Relaxed structures from a DFT study of the Σ5 (210)[001] symmetric tilt grain boundary in fcc Ag

They can include metastable forms and reference structures, such as a clean host or a free molecule. Learned potentials proposed many of the starting structures, and made any amorphous part.

The cleaved cell (Ag116), relaxed in r2SCAN:
116
Lattice="8.2101 0 0 0 9.1792 0 0 0 40.2499" pbc="T T F"
Ag 3.096 7.349 6.672
Ag 3.095 4.608 7.45
Ag 7.202 4.532 7.487
Ag 1.062 9.161 7.491
Ag 5.129 9.16 7.492
Ag 3.096 1.826 8.253
Ag 7.201 1.783 8.262
Ag 0.991 6.383 8.261
Ag 5.201 6.383 8.261
Ag 1.054 3.61 9.133
Ag 5.138 3.61 9.132
Ag 7.201 8.23 9.174
Ag 3.095 8.256 9.272
Ag 3.095 5.485 10.125
Ag 7.201 5.492 10.126
Ag 1.032 0.913 10.152
Ag 5.159 0.915 10.151
Ag 3.096 2.727 11.021
Ag 7.2 2.735 11.015
Ag 1.026 7.324 11.044
Ag 5.165 7.323 11.044
Ag 1.047 4.547 11.916
Ag 5.144 4.547 11.916
Ag 3.096 9.158 11.976
Ag 7.2 9.157 11.974
Ag 3.096 6.405 12.831
Ag 1.045 1.811 12.887
Ag 5.146 1.811 12.885
Ag 7.2 6.39 12.881
Ag 7.201 3.628 13.728
Ag 3.095 3.623 13.777
Ag 1.03 8.242 13.791
Ag 5.16 8.242 13.792
Ag 1.089 5.475 14.643
Ag 5.102 5.474 14.643
Ag 3.095 0.897 14.718
Ag 7.201 0.913 14.744
Ag 3.095 7.289 15.565
Ag 0.992 2.708 15.658
Ag 5.198 2.707 15.656
Ag 7.201 7.37 15.655
Ag 7.201 4.697 16.298
Ag 3.096 4.469 16.534
Ag 1.009 9.147 16.517
Ag 5.181 9.147 16.517
Ag 3.095 1.787 17.443
Ag 1.134 6.284 17.44
Ag 5.059 6.285 17.435
Ag 7.2 1.297 17.996
Ag 3.095 8.333 18.176
Ag 0.5 3.684 18.296
Ag 5.688 3.683 18.293
Ag 0.505 8.27 19.189
Ag 5.684 8.27 19.19
Ag 3.096 3.737 19.304
Ag 7.2 5.886 19.503
Ag 1.135 1.691 20.041
Ag 5.06 1.694 20.045
Ag 3.102 6.373 20.028
Ag 3.097 9.058 20.945
Ag 1.018 4.559 20.964
Ag 5.178 4.556 20.963
Ag 7.203 0.105 21.18
Ag 7.204 2.786 21.808
Ag 0.991 7.297 21.822
Ag 5.204 7.296 21.826
Ag 3.096 2.703 21.916
Ag 1.09 0.885 22.837
Ag 5.106 0.883 22.842
Ag 3.099 5.487 22.765
Ag 7.203 5.496 22.753
Ag 1.031 3.648 23.709
Ag 5.164 3.645 23.709
Ag 3.097 8.208 23.71
Ag 7.204 8.214 23.767
Ag 7.202 1.802 24.608
Ag 1.046 6.393 24.609
Ag 5.15 6.395 24.61
Ag 3.099 1.811 24.664
Ag 3.099 4.564 25.521
Ag 7.202 4.566 25.538
Ag 1.05 9.145 25.566
Ag 5.146 9.142 25.569
Ag 1.039 2.729 26.444
Ag 5.156 2.729 26.456
Ag 3.097 7.31 26.451
Ag 7.206 7.312 26.476
Ag 3.099 0.886 27.385
Ag 7.202 0.893 27.373
Ag 1.048 5.478 27.353
Ag 5.148 5.485 27.352
Ag 3.093 3.644 28.274
Ag 7.208 3.649 28.285
Ag 1.054 8.227 28.303
Ag 5.144 8.23 28.308
Ag 1.057 1.811 29.198
Ag 5.138 1.803 29.21
Ag 3.09 6.406 29.205
Ag 7.209 6.394 29.209
Ag 1.059 4.589 30.114
Ag 5.139 4.578 30.09
Ag 7.213 9.147 30.105
Ag 3.083 9.142 30.17
Ag 7.194 2.755 30.986
Ag 5.103 7.34 31.027
Ag 3.101 2.698 31.071
Ag 1.084 7.312 31.105
Ag 1.07 0.861 31.953
Ag 5.093 0.885 31.968
Ag 3.073 5.452 31.964
Ag 7.271 5.496 31.982
Ag 1.042 3.611 32.769
Ag 5.161 3.654 32.8
Ag 7.166 8.255 32.797
Ag 7.195 1.816 33.578
Ag 5.185 6.366 33.578
